Relaxed structures from a DFT study of these cases:
- Cu on Ga's site with added H near the interface of amorphous Al2O3 on amorphous InGaZnO4
- Cu on Ga's site near the interface of amorphous Al2O3 on amorphous InGaZnO4

They can include metastable forms and reference structures, such as a clean host or a free molecule. Learned potentials proposed many of the starting structures, and made any amorphous part.

A periodic cell (Al52CuGa19In20O158Zn20, charge -1, net moment 1 μB), relaxed in r2SCAN:
270
Lattice="11 0 0 0 11 0 0 0 25.6374" pbc="T T T"
O 7.578 9.476 0.21
O 0.29 9.911 0.223
Ga 8.301 3.75 0.302
In 2.567 3.943 0.478
Zn 6.938 0.246 0.669
Zn 3.559 0.539 0.68
O 5.714 7.179 0.655
In 9.417 9.086 1.044
Ga 5.689 5.291 1.075
O 8.959 5.329 1.087
In 3.58 7.509 1.072
O 1.39 7.712 1.121
O 5.835 3.219 1.167
In 10.943 6.139 1.17
O 3.833 5.383 1.288
O 3.068 2.203 1.631
O 9.084 2.664 1.597
Zn 10.987 2.883 1.63
O 3.347 9.797 1.572
O 0.399 0.96 1.725
Zn 1.47 9.636 1.837
O 0.922 4.465 2.17
O 5.805 0.278 2.322
O 9.637 7.536 2.526
O 8.799 10.587 2.455
Ga 5.807 2.106 2.57
O 6.385 5.541 2.861
Zn 8.435 5.807 2.953
Ga 10.372 0.29 3.084
O 4.291 7.686 3.081
Ga 2.833 2.019 3.429
Zn 8.857 2.868 3.506
O 0.402 9.717 3.489
In 4.269 9.869 3.475
O 1.05 6.716 3.682
O 7.179 2.053 3.798
O 4.591 2.661 3.881
Zn 4.991 4.675 3.987
Ga 1.331 4.873 3.96
Ga 10.725 7.971 3.968
O 2.876 0.337 4.105
In 7.38 10.906 4.13
O 9.339 4.549 4.25
Zn 2.87 7.112 4.275
In 6.018 7.308 4.303
O 1.622 3.003 4.356
O 6.03 9.372 4.425
O 10.108 1.457 4.476
O 3.199 5.18 4.54
O 7.913 6.889 5.008
Zn 1.599 10.18 5.049
O 2.96 8.829 5.12
Ga 5.669 2.401 5.524
O 6.174 4.193 5.518
O 8.761 10.06 5.487
Zn 0.091 2.969 5.654
O 10.633 8.112 5.76
O 6.523 0.853 5.914
O 0.834 4.921 5.876
In 8.262 4.978 5.966
O 5.035 6.824 6.129
In 2.761 4.034 6.362
In 9.765 0.547 6.494
O 4.091 2.311 6.574
In 8.654 8.236 6.617
O 0.815 10.736 6.736
Zn 0.284 6.545 6.75
O 9.662 2.64 6.984
In 3.849 8.295 6.951
Zn 2.695 0.938 7.137
O 1.438 2.524 7.16
O 4.083 10.404 7.319
Zn 5.622 5.426 7.423
O 9.399 6.292 7.381
O 1.728 7.698 7.62
In 6.309 10.82 7.672
O 7.397 4.462 7.798
O 7.013 8.808 7.82
Ga 0.807 9.303 7.942
O 3.966 4.515 7.973
O 8.396 0.421 8.124
In 8.053 2.565 8.488
O 6.044 1.908 8.6
Ga 4.378 2.757 8.557
O 10.089 9.047 8.614
In 0.236 3.042 8.819
Zn 8.526 5.523 9.028
O 4.166 8.336 9.047
O 3.294 1.207 9.134
Ga 3.838 10.231 9.242
O 5.901 6.121 9.299
O 1.93 9.784 9.389
O 10.908 1.089 9.499
O 9.414 3.796 9.613
Zn 2.294 7.571 9.615
In 6.266 8.156 9.703
O 5.653 10.446 9.78
O 1.721 3.822 9.996
In 9.305 10.913 9.971
Zn 1.604 0.543 10.142
Ga 9.984 7.897 10.141
O 8.328 7.053 10.224
O 4.574 3.452 10.371
Ga 4.679 5.352 10.433
O 0.481 6.928 10.367
Zn 6.065 1.317 10.527
O 8.032 1.509 10.569
O 3.111 6.278 10.728
Ga 2.93 2.974 11.185
O 9.736 9.377 11.294
In 1.325 5.346 11.576
O 2.179 1.39 11.722
In 9.171 2.851 11.686
O 6.104 8.599 11.865
O 3.467 9.431 11.87
Zn 7.543 6.293 11.963
O 10.944 3.728 12.142
O 5.475 6.005 12.073
Cu 4.387 7.666 12.082
O 5.231 1.272 12.235
O 8.128 4.536 12.385
Zn 5.08 10.365 12.393
O 2.883 4.163 12.555
O 10.134 1.131 12.776
Ga 0.962 1.283 13.081
Ga 9.803 8.924 13.09
O 8.346 7.711 13.251
Ga 2.317 9.104 13.296
Zn 4.339 4.991 13.411
O 0.543 8.279 13.384
O 3.125 7.333 13.507
Ga 5.921 2.095 13.686
O 0.683 5.568 13.668
Ga 6.718 8.437 13.722
O 7.785 2.214 13.79
Al 0.014 3.991 13.888
O 1.519 10.744 13.911
O 5.874 3.894 14.015
Al 7.763 4.081 14.05
O 6.287 10.194 14.057
O 0.989 2.599 14.343
Al 0.719 6.986 14.609
O 9.495 9.938 14.577
In 9.304 1.065 14.779
O 9.488 3.877 14.825
O 7.487 5.583 15.041
O 3.142 9.255 15.108
O 5.764 7.614 15.191
O 4.129 5.718 15.339
Al 3.63 7.519 15.292
O 5.321 1.463 15.364
O 10.251 7.235 15.562
Al 1.955 10.442 15.64
Al 6.195 10.941 15.65
O 3.069 3.412 15.848
Al 5.837 5.696 15.801
O 1.975 6.788 15.8
Al 8.7 6.483 16.006
Al 9.856 8.963 16.024
Al 1.398 2.537 16.102
Al 2.482 5.067 16.114
O 7.833 0.312 16.217
O 2.239 1.006 16.302
O 10.527 1.881 16.429
Al 4.598 2.768 16.41
O 0.704 4.268 16.378
O 8.225 8.223 16.36
O 0.478 9.668 16.375
Al 9.849 3.589 16.665
O 5.746 4.106 16.764
O 5.554 9.761 16.782
Al 6.533 8.216 16.906
O 8.076 2.817 17.21
O 8.937 5.156 17.189
O 3.984 7.684 17.284
O 6.634 6.392 17.364
Al 7.287 4.337 17.599
O 2.739 10.176 17.709
Al 7.911 1.164 17.763
Al 4.208 9.327 17.829
O 4.3 1.93 17.923
O 2.607 5.224 17.885
Al 2.638 1.052 18.147
O 1.537 2.542 18.103
Al 0.99 9.584 18.088
Al 2.76 6.899 18.323
O 10.286 3.492 18.521
Al 1.131 4.328 18.488
O 6.498 0.545 18.642
O 1.388 7.953 18.571
O 10.196 9.09 18.572
Al 10.891 1.797 18.696
O 6.762 8.512 18.696
O 9.326 0.816 18.757
O 0.104 5.757 18.846
O 0.86 0.194 18.858
Al 7.207 6.795 19.127
Al 9.459 5.044 19.207
O 7.466 4.736 19.318
O 8.939 6.832 19.349
Al 10.697 7.435 19.267
Al 5.124 1.515 19.465
O 4.568 9.355 19.624
Al 9.488 10.301 19.655
Al 6.394 9.976 19.773
O 3.347 0.89 19.892
O 3.468 6.771 19.948
O 1.843 4.27 20.297
O 5.958 6.396 20.34
O 5.992 2.804 20.448
O 0.433 1.901 20.488
O 7.998 10.18 20.51
Al 0.973 0.188 20.737
Al 4.853 7.77 20.736
Al 6.16 4.629 20.764
O 5.58 0.355 20.877
O 9.777 4.707 20.94
O 2.074 9.754 20.854
Al 3.765 10.47 20.943
Al 2.943 5.471 21.01
O 0.118 7.465 20.996
O 10.44 10.362 21.097
Al 1.307 3.03 21.44
O 6.209 8.777 21.462
O 4.373 4.574 21.605
Al 6.598 1.662 21.809
Al 0.073 5.773 21.803
Al 1.676 8.162 21.764
O 3.629 8.258 22.009
O 1.848 6.278 22.146
Al 7.596 9.617 22.132
O 8.266 2.338 22.242
O 7.19 4.854 22.29
Al 8.872 4.192 22.378
O 2.692 2.458 22.474
O 1.008 0.438 22.556
O 0.459 3.986 22.632
O 3.876 10.939 22.757
Al 4.141 3.376 22.894
Al 10.611 10.227 22.88
O 6.994 0.103 23.011
O 9.059 9.072 22.996
O 5.613 2.409 23.116
O 9.8 5.934 23.089
Al 2.478 0.864 23.303
O 0.764 8.833 23.271
O 5.03 6.429 23.604
Al 4.152 7.9 23.63
Al 6.583 5.75 23.702
Al 5.354 10.822 23.738
Al 9.285 7.454 23.759
Al 8.701 1.716 23.863
O 9.995 0.527 24.189
O 9.315 3.539 24.192
O 7.586 7.153 24.191
Al 0.099 3.944 24.32
O 5.365 9.117 24.25
O 4.053 3.475 24.666
O 2.835 8.039 24.76
O 2.16 0.551 24.967
Al 5.711 2.649 25.009
Al 1.05 8.383 25.007
O 6.692 4.595 25.087
O 5.198 0.812 25.218
O 7.502 1.953 25.174
O 0.989 5.157 25.211
O 10.264 7.661 25.23
Al 6.565 8.213 25.198
O 0.585 2.582 25.332
Al 0.449 0.745 25.492

A periodic cell (Al52CuGa19In20O158Zn20, charge -1, net moment 1 μB), relaxed in r2SCAN:
270
Lattice="11 0 0 0 11 0 0 0 25.6374" pbc="T T T"
O 7.589 9.489 0.246
Ga 8.28 3.737 0.312
O 0.292 9.921 0.26
In 2.57 3.937 0.496
Zn 6.871 0.246 0.606
Zn 3.623 0.507 0.692
O 5.713 7.181 0.663
Ga 5.694 5.294 1.099
O 8.961 5.322 1.061
In 10.942 6.132 1.142
In 3.574 7.501 1.104
O 1.383 7.702 1.124
In 9.421 9.089 1.112
O 5.891 3.226 1.186
O 3.839 5.379 1.313
O 3.366 9.737 1.548
O 3.092 2.195 1.607
O 9.056 2.653 1.608
Zn 10.958 2.877 1.657
O 0.417 0.967 1.756
Zn 1.501 9.623 1.855
O 5.622 0.309 2.135
O 0.907 4.462 2.175
O 9.687 7.485 2.548
Ga 5.817 2.067 2.567
O 8.875 10.5 2.621
O 6.403 5.544 2.888
Zn 8.45 5.76 2.929
O 4.338 7.689 3.119
Ga 10.453 0.275 3.155
Ga 2.877 1.97 3.4
In 4.392 9.872 3.417
Zn 8.827 2.794 3.527
O 0.479 9.685 3.528
O 1.169 6.71 3.724
O 7.155 1.918 3.835
O 4.619 2.631 3.887
Ga 1.376 4.849 3.949
O 2.94 0.276 4.045
Zn 5.03 4.644 4.017
Ga 10.806 7.925 3.97
O 9.264 4.508 4.235
O 1.672 2.95 4.332
In 6.076 7.331 4.328
O 6.2 9.399 4.303
Zn 2.971 7.105 4.401
In 7.619 10.891 4.408
O 10.072 1.456 4.484
O 3.232 5.141 4.558
Zn 1.725 10.105 5.047
O 7.93 6.902 5.108
O 3.129 8.819 5.244
Ga 5.69 2.299 5.536
Zn 0.07 2.795 5.609
O 6.174 4.11 5.556
O 0.8 4.793 5.827
O 10.686 8.027 5.759
O 8.919 10.103 5.829
In 8.258 4.96 5.974
O 6.564 0.792 6.06
O 5.071 6.785 6.144
In 2.748 3.879 6.275
O 4.076 2.167 6.543
Zn 0.289 6.426 6.666
In 8.729 8.192 6.744
O 0.986 10.618 6.77
In 9.946 0.412 7.06
O 1.426 2.42 7.13
O 9.676 2.537 7.084
In 4.003 8.243 7.103
Zn 2.728 0.779 7.204
Zn 5.615 5.308 7.375
O 9.446 6.195 7.392
O 1.853 7.525 7.582
O 4.152 10.265 7.587
O 7.428 4.409 7.812
O 3.921 4.428 7.906
O 6.968 8.74 7.889
Ga 0.926 9.137 7.922
In 6.315 10.789 7.87
O 8.349 0.34 8.473
In 8.029 2.537 8.547
Ga 4.322 2.687 8.504
O 10.181 8.838 8.464
O 6.007 1.905 8.598
In 0.227 3.042 8.742
Zn 8.543 5.491 9.029
O 3.254 1.206 9.136
O 10.836 0.981 9.225
O 5.904 6.075 9.208
Zn 2.197 7.081 9.429
O 4.161 8.213 9.393
O 1.888 9.732 9.393
Ga 3.792 10.116 9.562
O 9.475 3.811 9.66
In 6.359 8.07 9.8
Zn 1.535 0.539 9.988
O 1.643 3.828 10.013
O 5.632 10.484 9.97
Ga 10.01 7.883 10.079
O 8.356 7.015 10.232
In 9.285 0.179 10.43
O 4.555 3.374 10.352
Ga 4.826 5.253 10.428
O 0.447 6.794 10.351
Zn 5.931 1.492 10.56
O 7.887 1.773 10.662
O 3.148 6.078 10.725
Ga 2.904 2.972 11.165
O 9.72 9.325 11.242
Cu 3.838 7.768 11.45
O 2.096 1.393 11.587
In 1.23 5.232 11.635
In 9.19 3.008 11.706
O 3.433 9.714 11.67
O 6.056 8.525 11.908
O 5.639 5.791 11.991
Zn 7.566 6.319 12.015
Zn 5.238 10.337 12.238
O 10.068 0.967 12.324
O 5.195 1.274 12.301
O 0.06 3.502 12.36
O 8.3 4.65 12.526
O 2.852 4.1 12.618
Ga 0.829 1.326 12.873
Ga 9.803 8.948 13.056
Ga 2.343 9.243 13.174
Zn 4.446 4.932 13.292
O 3.278 7.549 13.26
O 8.357 7.751 13.291
O 0.563 8.336 13.32
O 0.433 5.622 13.56
Ga 6.003 2.035 13.704
Ga 6.678 8.437 13.692
O 7.882 2.192 13.77
O 1.488 10.813 13.786
O 5.938 3.835 14.035
Al 0.026 3.991 14.139
Al 7.771 4.093 14.103
O 6.347 10.214 14.057
O 0.557 2.241 14.436
Al 0.648 7.027 14.515
O 9.541 10.029 14.53
In 9.401 1.134 14.819
O 9.403 3.837 14.948
O 3.1 9.303 15.033
O 7.468 5.623 15.059
Al 3.653 7.57 15.116
O 4.135 5.738 15.188
O 5.737 7.644 15.187
O 5.391 1.471 15.4
Al 1.898 10.495 15.515
O 2.011 6.796 15.554
O 10.25 7.298 15.557
Al 6.254 10.944 15.654
O 3.073 3.388 15.752
Al 5.807 5.756 15.78
O 0.745 4.28 15.896
Al 2.49 5.075 15.964
Al 8.695 6.535 15.993
Al 9.84 9.032 15.994
Al 1.38 2.532 16.083
O 7.89 0.354 16.241
O 2.211 1.007 16.286
O 8.214 8.276 16.344
O 0.464 9.738 16.339
Al 4.608 2.788 16.373
O 10.484 1.925 16.637
Al 9.699 3.584 16.747
O 5.694 4.177 16.761
O 5.559 9.78 16.772
Al 6.527 8.245 16.906
O 8.924 5.222 17.208
O 3.955 7.7 17.234
O 8.007 2.89 17.294
O 6.62 6.425 17.373
Al 7.222 4.448 17.62
O 2.752 10.219 17.735
Al 7.893 1.207 17.792
O 2.489 5.266 17.753
Al 4.197 9.338 17.801
O 4.286 1.982 17.902
O 1.548 2.645 18.03
Al 1.004 9.645 18.049
Al 2.633 1.087 18.124
Al 2.741 6.918 18.276
O 10.324 3.593 18.512
O 1.377 7.992 18.503
O 6.471 0.573 18.63
Al 10.873 1.841 18.617
Al 1.171 4.363 18.633
O 10.21 9.161 18.567
O 6.752 8.547 18.694
O 0.865 0.263 18.817
O 9.295 0.887 18.811
O 0.134 5.808 18.895
Al 9.462 5.122 19.216
Al 7.209 6.847 19.152
O 7.464 4.82 19.337
O 8.951 6.903 19.342
Al 10.713 7.506 19.263
Al 5.113 1.569 19.448
O 4.555 9.385 19.613
Al 9.482 10.353 19.659
Al 6.377 10.014 19.77
O 3.331 0.958 19.878
O 3.451 6.775 19.903
O 1.901 4.28 20.322
O 0.455 1.968 20.434
O 5.996 2.855 20.427
O 5.946 6.447 20.352
O 7.989 10.194 20.497
Al 0.973 0.25 20.71
Al 4.831 7.814 20.723
Al 6.158 4.678 20.783
O 2.069 9.801 20.839
O 5.565 0.407 20.859
O 9.774 4.761 20.941
Al 3.753 10.533 20.909
Al 2.955 5.525 21.039
O 0.121 7.533 20.995
O 10.441 10.424 21.093
Al 1.315 3.04 21.466
O 6.182 8.829 21.46
O 4.379 4.621 21.619
Al 6.599 1.707 21.798
Al 0.055 5.834 21.809
Al 1.67 8.216 21.773
O 3.605 8.241 22.007
O 1.823 6.308 22.144
Al 7.593 9.642 22.122
O 8.275 2.368 22.233
O 7.2 4.894 22.295
Al 8.882 4.223 22.386
O 1.013 0.512 22.53
O 2.704 2.494 22.498
O 0.439 4.002 22.629
O 3.863 10.95 22.725
Al 4.149 3.423 22.91
Al 10.617 10.278 22.876
O 6.986 0.13 22.984
O 9.057 9.102 22.984
O 5.629 2.474 23.096
O 9.792 5.982 23.09
Al 2.484 0.886 23.313
O 0.772 8.893 23.282
O 5.028 6.442 23.607
Al 4.144 7.908 23.638
Al 6.585 5.774 23.717
Al 5.346 10.825 23.692
Al 9.274 7.496 23.773
Al 8.716 1.741 23.855
O 10.008 0.546 24.184
O 9.319 3.557 24.192
O 7.579 7.183 24.203
Al 0.106 3.931 24.326
O 5.366 9.132 24.252
O 4.065 3.508 24.679
O 2.827 8.037 24.765
O 2.176 0.544 24.975
Al 5.72 2.679 24.998
Al 1.05 8.409 25.021
O 5.185 0.847 25.134
O 6.686 4.604 25.085
O 7.504 1.962 25.153
O 1.002 5.147 25.204
O 10.259 7.691 25.239
Al 6.562 8.234 25.221
O 0.581 2.578 25.352
Al 0.472 0.746 25.525

A periodic cell (Al52CuGa19In20O158Zn20), relaxed in r2SCAN:
270
Lattice="11 0 0 0 11 0 0 0 25.6374" pbc="T T T"
O 7.58 9.485 0.236
O 0.272 9.897 0.245
Ga 8.27 3.727 0.291
In 2.56 3.919 0.51
Zn 6.863 0.242 0.605
O 5.679 7.181 0.644
Zn 3.611 0.49 0.673
O 8.95 5.312 1.03
Ga 5.679 5.292 1.085
In 10.935 6.107 1.131
In 3.555 7.498 1.128
O 1.367 7.687 1.132
In 9.406 9.071 1.103
O 5.874 3.221 1.181
O 3.825 5.371 1.329
O 3.075 2.162 1.613
O 9.032 2.637 1.59
Zn 10.936 2.846 1.642
O 3.345 9.737 1.562
O 0.406 0.936 1.735
Zn 1.478 9.616 1.849
O 5.592 0.307 2.117
O 0.891 4.427 2.168
O 9.668 7.467 2.523
Ga 5.785 2.061 2.559
O 8.852 10.461 2.641
O 6.38 5.573 2.869
Zn 8.413 5.768 2.881
Ga 10.434 0.254 3.127
O 4.318 7.723 3.156
Ga 2.866 1.921 3.405
In 4.399 9.902 3.414
Zn 8.792 2.811 3.5
O 0.465 9.67 3.532
O 1.134 6.671 3.727
O 7.115 1.923 3.845
O 4.594 2.622 3.887
Ga 1.336 4.811 3.949
Ga 10.781 7.904 3.944
Zn 4.998 4.656 3.968
O 2.925 0.243 4.122
O 9.234 4.532 4.195
O 1.659 2.911 4.33
O 10.018 1.465 4.408
Zn 2.937 7.083 4.412
In 6.057 7.379 4.352
O 6.189 9.464 4.363
O 3.202 5.123 4.542
In 7.672 10.923 4.478
O 7.917 6.948 5.095
Zn 1.673 10.028 5.091
O 3.053 8.736 5.348
Ga 5.742 2.325 5.508
O 6.154 4.154 5.507
Zn 0.068 2.654 5.595
O 10.669 8.01 5.734
O 0.773 4.728 5.842
In 8.229 5 5.922
O 8.938 10.125 5.927
O 6.692 0.898 6.145
In 2.754 3.818 6.223
O 5.09 6.797 6.173
O 4.139 2.169 6.547
Zn 0.242 6.393 6.59
In 8.735 8.191 6.744
O 1.046 10.5 6.878
Zn 2.782 0.741 7.13
O 1.459 2.341 7.101
O 9.726 2.394 7.111
In 3.963 8.179 7.169
In 10.022 0.256 7.288
Zn 5.626 5.291 7.338
O 9.409 6.218 7.386
O 4.247 10.248 7.524
O 7.436 4.367 7.74
O 1.836 7.344 7.671
O 3.896 4.455 7.865
O 7.038 8.764 7.943
In 6.396 10.8 7.884
Ga 1.044 9.011 8.081
In 8.056 2.526 8.529
Ga 4.349 2.714 8.495
O 10.253 8.883 8.538
O 8.374 0.325 8.627
In 0.201 3.046 8.649
O 6.031 1.954 8.672
Zn 8.432 5.549 9.001
O 3.3 1.204 9.076
Zn 1.866 5.996 9.095
O 6.07 6.086 9.178
O 10.846 1.036 9.356
O 4.303 8.332 9.4
O 2.012 9.795 9.436
Ga 3.887 10.261 9.442
O 9.475 3.876 9.569
O 1.607 4.127 9.752
In 6.444 8.112 9.855
Zn 1.601 0.597 9.965
O 5.671 10.569 9.999
Ga 10.028 7.951 10.156
O 4.474 3.472 10.339
O 8.397 7.057 10.29
Ga 4.957 5.307 10.396
O 3.282 6.17 10.394
O 0.434 6.809 10.378
In 9.29 0.262 10.602
Zn 5.977 1.562 10.614
O 7.944 1.887 10.737
Cu 3.491 7.854 11.002
Ga 2.738 3.295 11.072
O 9.764 9.386 11.376
O 2.025 1.662 11.488
In 9.324 3.198 11.609
O 3.462 9.603 11.664
O 6.197 8.593 11.931
In 1.276 5.729 11.966
O 5.672 5.871 11.983
Zn 7.613 6.374 12.072
Zn 5.274 10.325 12.195
O 5.173 1.267 12.309
O 0.119 3.825 12.312
O 10.107 1.13 12.484
O 2.821 4.376 12.546
O 8.25 4.653 12.525
O 2.698 7.371 12.551
Ga 0.931 1.354 12.9
Ga 2.244 9.142 13.088
Zn 4.477 5.016 13.25
Ga 9.758 8.982 13.206
O 8.371 7.742 13.412
O 0.482 8.365 13.53
Ga 5.918 2.07 13.723
Ga 6.694 8.471 13.739
O 1.608 10.817 13.704
O 7.767 2.199 13.839
O 0.379 5.737 13.85
O 5.886 3.897 14.068
Al 0.055 4.037 14.141
Al 7.776 4.062 14.1
O 6.328 10.229 14.086
O 0.824 2.419 14.351
O 9.548 10.06 14.684
In 9.31 1.157 14.804
Al 0.586 7.137 14.809
O 3.116 9.138 14.848
O 9.436 3.741 14.901
O 7.514 5.6 15.066
O 4.122 5.781 15.196
O 5.706 7.635 15.214
O 5.337 1.474 15.411
Al 1.993 10.457 15.44
Al 3.727 7.573 15.48
Al 5.838 5.677 15.723
O 2.05 6.833 15.678
Al 6.228 10.961 15.673
O 3.084 3.417 15.772
O 10.235 7.341 15.872
O 0.714 4.269 16.029
Al 2.468 5.07 16.014
Al 1.42 2.511 16.063
Al 8.632 6.576 16.101
O 2.275 0.977 16.232
Al 9.828 9.1 16.245
O 7.849 0.355 16.267
O 8.149 8.336 16.334
O 0.591 9.688 16.273
Al 4.604 2.793 16.395
O 10.539 1.887 16.548
Al 9.782 3.576 16.71
O 5.71 4.164 16.769
O 5.519 9.773 16.767
Al 6.505 8.248 16.911
O 8.939 5.175 17.207
O 8.046 2.862 17.284
O 6.67 6.42 17.335
O 3.963 7.713 17.322
Al 7.254 4.402 17.614
O 2.816 10.201 17.693
Al 7.881 1.198 17.807
O 2.531 5.252 17.796
O 4.302 1.982 17.917
Al 4.259 9.353 17.911
O 1.574 2.595 18.013
Al 1.08 9.644 17.98
Al 2.668 1.071 18.102
Al 2.718 6.899 18.346
O 10.152 9.168 18.348
O 10.354 3.551 18.495
O 1.371 8.006 18.508
O 6.466 0.546 18.649
Al 10.898 1.805 18.592
Al 1.171 4.326 18.606
O 6.696 8.527 18.7
O 0.887 0.219 18.78
O 9.316 0.861 18.773
O 0.142 5.791 18.841
Al 7.197 6.821 19.14
Al 9.469 5.101 19.173
Al 10.708 7.483 19.196
O 7.462 4.816 19.324
O 8.951 6.907 19.271
Al 5.117 1.555 19.465
Al 9.489 10.317 19.597
O 4.558 9.372 19.678
Al 6.384 9.996 19.811
O 3.345 0.922 19.866
O 3.44 6.77 19.946
O 1.876 4.259 20.314
O 0.465 1.924 20.402
O 6.003 2.845 20.424
O 5.941 6.429 20.35
O 8.016 10.157 20.479
Al 0.985 0.21 20.68
Al 6.155 4.661 20.787
Al 4.841 7.788 20.781
O 2.086 9.776 20.825
O 5.577 0.398 20.881
O 9.765 4.766 20.901
O 0.121 7.523 20.932
Al 3.753 10.523 20.938
O 10.469 10.344 21.022
Al 2.935 5.491 21.051
Al 1.286 3.013 21.453
O 6.204 8.815 21.471
O 4.366 4.595 21.616
Al 6.605 1.707 21.806
Al 0.033 5.834 21.773
Al 1.669 8.196 21.759
O 3.599 8.236 22.031
O 1.794 6.29 22.135
Al 7.613 9.636 22.126
O 8.281 2.358 22.219
O 7.204 4.88 22.286
Al 8.898 4.218 22.371
O 1.002 0.481 22.496
O 2.678 2.481 22.493
O 0.384 3.964 22.606
O 3.857 10.95 22.73
Al 10.618 10.247 22.84
Al 4.13 3.402 22.912
O 7 0.121 22.985
O 9.072 9.085 22.97
O 5.618 2.465 23.093
O 9.777 5.976 23.055
Al 2.461 0.87 23.304
O 0.771 8.865 23.263
O 5.03 6.44 23.57
Al 6.583 5.764 23.705
Al 4.135 7.898 23.661
Al 5.349 10.822 23.69
Al 8.71 1.725 23.845
Al 9.269 7.478 23.768
O 10.004 0.526 24.153
O 9.308 3.548 24.187
O 7.573 7.177 24.2
O 5.357 9.13 24.249
Al 0.1 3.904 24.317
O 4.047 3.493 24.68
O 2.816 8.02 24.78
O 2.157 0.515 24.96
Al 5.709 2.672 24.996
Al 1.037 8.387 25.015
O 5.177 0.841 25.128
O 7.493 1.953 25.14
O 6.666 4.598 25.076
O 0.998 5.12 25.193
O 10.258 7.665 25.226
Al 6.552 8.23 25.215
O 0.567 2.549 25.339
Al 0.454 0.72 25.506
